Relaxed structures: R-3c Al2O3(0001) on Fm-3m NaBr(110)

5 cells of Al2O3(0001) on 4 of NaBr(110), with [10-10] along [1-10]; the film is strained by +1.3% and −0.8% in the plane and +0.0% along its normal. The learned potential PET-MAD placed the film on the substrate, for up to three pairs of terminations. DFT then relaxed up to 6 Å on each side of the interface, with the rest of the substrate held and the rest of the film rigid, and the same atoms of each slab alone.

The strained slab of R-3c Al2O3(0001) alone (80 Al and 120 O atoms), relaxed in r2SCAN+rVV10:
200
Lattice="-8.3299 0 0 -4.165 -11.7803 0 0 0 28.8" pbc="T T F"
Al -4.215 -10.534 6.693
Al -8.38 -8.178 6.693
Al -4.216 -5.822 6.693
Al -8.381 -3.466 6.693
Al -4.215 -1.11 6.693
O -8.341 -9.859 6.841
O -5.709 -9.756 6.834
O -11.092 -9.687 6.842
O -4.176 -7.503 6.841
O -9.874 -7.4 6.834
O -6.927 -7.331 6.842
O -8.341 -5.147 6.842
O -5.709 -5.043 6.834
O -2.762 -4.975 6.842
O -4.176 -2.791 6.841
O -1.544 -2.687 6.834
O -6.927 -2.619 6.842
O -8.341 -0.435 6.842
O -5.709 -0.331 6.833
O -2.762 -0.263 6.841
Al -9.765 -10.547 7.714
Al -5.6 -8.191 7.713
Al -9.765 -5.835 7.713
Al -5.6 -3.479 7.714
Al -1.436 -1.123 7.714
Al -6.996 -10.55 7.979
Al -11.161 -8.194 7.979
Al -6.996 -5.838 7.979
Al -2.831 -3.482 7.979
Al -6.996 -1.125 7.979
O -5.602 -11.446 8.988
O -11.064 -11.291 8.988
O -8.478 -11.296 8.976
O -9.767 -9.09 8.988
O -6.898 -8.935 8.988
O -4.314 -8.94 8.976
O -5.602 -6.734 8.988
O -8.479 -6.584 8.975
O -2.733 -6.579 8.988
O -9.767 -4.378 8.988
O -6.899 -4.223 8.988
O -4.314 -4.228 8.976
O -5.602 -2.022 8.988
O -8.479 -1.872 8.975
O -2.733 -1.867 8.988
Al -4.21 -10.559 9.862
Al -8.375 -8.203 9.862
Al -4.21 -5.847 9.862
Al -8.375 -3.491 9.862
Al -4.21 -1.135 9.862
Al -9.781 -10.553 10.315
Al -5.617 -8.197 10.315
Al -9.781 -5.841 10.315
Al -5.617 -3.485 10.315
Al -1.452 -1.129 10.315
O -11.278 -9.831 11.156
O -5.494 -9.833 11.167
O -8.388 -9.646 11.163
O -9.659 -7.477 11.167
O -7.114 -7.475 11.156
O -4.223 -7.29 11.163
O -5.494 -5.121 11.167
O -2.949 -5.119 11.156
O -8.388 -4.934 11.163
O -7.114 -2.763 11.156
O -1.329 -2.765 11.167
O -4.223 -2.578 11.163
O -5.494 -0.409 11.167
O -2.949 -0.407 11.156
O -8.388 -0.222 11.163
Al -6.991 -10.554 11.999
Al -11.156 -8.198 11.999
Al -6.991 -5.842 11.999
Al -2.826 -3.486 11.999
Al -6.991 -1.13 11.999
Al -4.229 -10.561 12.484
Al -8.394 -8.204 12.484
Al -4.229 -5.848 12.484
Al -8.394 -3.492 12.484
Al -4.229 -1.136 12.484
O -11.161 -11.467 13.32
O -8.272 -11.282 13.325
O -5.726 -11.28 13.316
O -6.996 -9.111 13.32
O -9.891 -8.924 13.316
O -4.107 -8.926 13.325
O -2.831 -6.755 13.32
O -8.272 -6.57 13.325
O -5.726 -6.568 13.316
O -6.996 -4.398 13.32
O -4.107 -4.214 13.325
O -1.561 -4.212 13.316
O -2.831 -2.042 13.32
O -8.272 -1.857 13.325
O -5.726 -1.856 13.316
Al -9.767 -10.559 14.158
Al -5.603 -8.203 14.158
Al -9.767 -5.847 14.158
Al -5.602 -3.491 14.158
Al -1.438 -1.135 14.158
Al -7.005 -10.554 14.642
Al -11.17 -8.197 14.642
Al -7.005 -5.841 14.642
Al -2.84 -3.485 14.642
Al -7.005 -1.129 14.642
O -11.047 -9.833 15.484
O -8.502 -9.831 15.473
O -5.611 -9.646 15.48
O -6.882 -7.477 15.484
O -4.337 -7.475 15.473
O -9.776 -7.29 15.48
O -8.502 -5.119 15.473
O -2.717 -5.121 15.484
O -5.611 -4.934 15.48
O -6.882 -2.765 15.484
O -4.337 -2.763 15.473
O -1.446 -2.578 15.48
O -2.717 -0.409 15.484
O -0.172 -0.407 15.473
O -5.611 -0.222 15.48
Al -4.214 -10.554 16.316
Al -8.379 -8.198 16.316
Al -4.214 -5.842 16.316
Al -8.379 -3.486 16.316
Al -4.214 -1.13 16.316
Al -9.782 -10.561 16.801
Al -5.617 -8.204 16.801
Al -9.782 -5.848 16.801
Al -5.617 -3.492 16.801
Al -1.452 -1.136 16.801
O -8.385 -11.467 17.636
O -11.28 -11.28 17.633
O -5.495 -11.282 17.642
O -4.22 -9.111 17.636
O -9.66 -8.926 17.642
O -7.114 -8.924 17.633
O -8.385 -6.755 17.636
O -5.495 -6.57 17.642
O -2.95 -6.568 17.633
O -4.22 -4.398 17.636
O -9.66 -4.214 17.642
O -7.114 -4.212 17.633
O -8.385 -2.042 17.636
O -5.495 -1.857 17.642
O -2.95 -1.856 17.633
Al -6.992 -10.56 18.481
Al -11.157 -8.204 18.481
Al -6.992 -5.848 18.481
Al -2.827 -3.492 18.481
Al -6.992 -1.136 18.481
Al -4.233 -10.554 18.939
Al -8.398 -8.198 18.939
Al -4.233 -5.842 18.939
Al -8.398 -3.486 18.939
Al -4.233 -1.13 18.939
O -8.296 -9.818 19.821
O -5.71 -9.822 19.808
O -11.171 -9.667 19.808
O -9.876 -7.466 19.808
O -4.131 -7.462 19.821
O -7.006 -7.311 19.808
O -8.296 -5.106 19.821
O -5.71 -5.11 19.808
O -2.842 -4.955 19.808
O -4.131 -2.75 19.821
O -1.546 -2.754 19.808
O -7.006 -2.599 19.808
O -8.296 -0.394 19.821
O -5.71 -0.398 19.808
O -2.842 -0.243 19.808
Al -9.778 -10.563 20.813
Al -5.613 -8.207 20.813
Al -9.778 -5.851 20.813
Al -5.613 -3.495 20.813
Al -1.448 -1.139 20.813
Al -7.01 -10.565 21.078
Al -11.175 -8.209 21.078
Al -7.01 -5.853 21.078
Al -2.845 -3.497 21.078
Al -7.01 -1.141 21.078
O -11.068 -11.355 21.961
O -5.681 -11.425 21.954
O -8.435 -11.254 21.955
O -9.846 -9.069 21.954
O -6.903 -8.999 21.961
O -4.27 -8.898 21.955
O -5.681 -6.713 21.954
O -2.738 -6.643 21.961
O -8.435 -6.542 21.955
O -9.846 -4.357 21.954
O -6.903 -4.287 21.961
O -4.27 -4.186 21.955
O -5.681 -2.001 21.954
O -2.738 -1.931 21.961
O -8.435 -1.829 21.955
Al -4.23 -10.577 22.144
Al -8.395 -8.221 22.144
Al -4.23 -5.864 22.144
Al -8.395 -3.509 22.144
Al -4.23 -1.152 22.144
